Relaxed structures: AgGaI4

In AgGaI4, every Ag atom was replaced by Na or Au. Each began in the structure of AgGaI4, and the atoms and the lattice relaxed within its symmetry.

AgGaI4 (I-4), relaxed in PBEsol (VASP):
{"group": "I-4", "cell": {"a": 6.326, "c": 11.513}, "sites": [["Ag", "2a", 0, 0, 0], ["Ga", "2d", 0, 0.5, 0.75], ["I", "8g", 0.22, 0.2462, 0.6245]]}

AgGaI4 (I-4), relaxed in SOGGA (VASP):
{"group": "I-4", "cell": {"a": 6.284, "c": 11.435}, "sites": [["Ag", "2a", 0, 0, 0], ["Ga", "2d", 0, 0.5, 0.75], ["I", "8g", 0.2201, 0.2442, 0.6243]]}

AgGaI4 (I-4), relaxed in WC (SIESTA):
{"group": "I-4", "cell": {"a": 6.345, "c": 11.439}, "sites": [["Ag", "2a", 0, 0, 0], ["Ga", "2d", 0, 0.5, 0.75], ["I", "8g", 0.2171, 0.2401, 0.6236]]}

NaGaI4 (I-4), relaxed in PBEsol (VASP):
{"group": "I-4", "cell": {"a": 7.224, "c": 10.2}, "sites": [["Ga", "2d", 0, 0.5, 0.75], ["I", "8g", 0.1769, 0.2616, 0.6121], ["Na", "2a", 0, 0, 0]]}

NaGaI4 (I-4), relaxed in WC (SIESTA):
{"group": "I-4", "cell": {"a": 7.176, "c": 10.289}, "sites": [["Ga", "2d", 0, 0.5, 0.75], ["I", "8g", 0.1768, 0.2551, 0.6128], ["Na", "2a", 0, 0, 0]]}

AuGaI4 (I-4), relaxed in r2SCAN (VASP) (doubtful):
{"group": "I-4", "cell": {"a": 6.377, "c": 11.72}, "sites": [["Au", "2a", 0, 0, 0], ["Ga", "2d", 0, 0.5, 0.75], ["I", "8g", 0.2246, 0.2516, 0.6268]]}

AuGaI4 (I-4), relaxed in PBEsol (VASP):
{"group": "I-4", "cell": {"a": 6.212, "c": 11.596}, "sites": [["Au", "2a", 0, 0, 0], ["Ga", "2d", 0, 0.5, 0.75], ["I", "8g", 0.2256, 0.2423, 0.6251]]}

AuGaI4 (I-4), relaxed in SOGGA (VASP):
{"group": "I-4", "cell": {"a": 6.159, "c": 11.53}, "sites": [["Au", "2a", 0, 0, 0], ["Ga", "2d", 0, 0.5, 0.75], ["I", "8g", 0.2259, 0.2398, 0.6249]]}

AuGaI4 (I-4), relaxed in WC (SIESTA):
{"group": "I-4", "cell": {"a": 6.249, "c": 11.537}, "sites": [["Au", "2a", 0, 0, 0], ["Ga", "2d", 0, 0.5, 0.75], ["I", "8g", 0.2214, 0.236, 0.6246]]}

AuGaI4 (I-4), held on the lattice of AgGaI4, relaxed in r2SCAN (VASP) (doubtful):
{"group": "I-4", "cell": {"a": 6.502, "c": 11.67}, "sites": [["Au", "2a", 0, 0, 0], ["Ga", "2d", 0, 0.5, 0.75], ["I", "8g", 0.224, 0.2591, 0.6263]]}

AuGaI4 (I-4), held on the lattice of AgGaI4, relaxed in PBEsol (VASP):
{"group": "I-4", "cell": {"a": 6.327, "c": 11.512}, "sites": [["Au", "2a", 0, 0, 0], ["Ga", "2d", 0, 0.5, 0.75], ["I", "8g", 0.2251, 0.2492, 0.6246]]}

AuGaI4 (I-4), held on the lattice of AgGaI4, relaxed in SOGGA (VASP):
{"group": "I-4", "cell": {"a": 6.285, "c": 11.435}, "sites": [["Au", "2a", 0, 0, 0], ["Ga", "2d", 0, 0.5, 0.75], ["I", "8g", 0.2252, 0.2473, 0.6243]]}

AuGaI4 (I-4), held on the lattice of AgGaI4, relaxed in WC (SIESTA):
{"group": "I-4", "cell": {"a": 6.345, "c": 11.439}, "sites": [["Au", "2a", 0, 0, 0], ["Ga", "2d", 0, 0.5, 0.75], ["I", "8g", 0.2201, 0.2412, 0.6238]]}
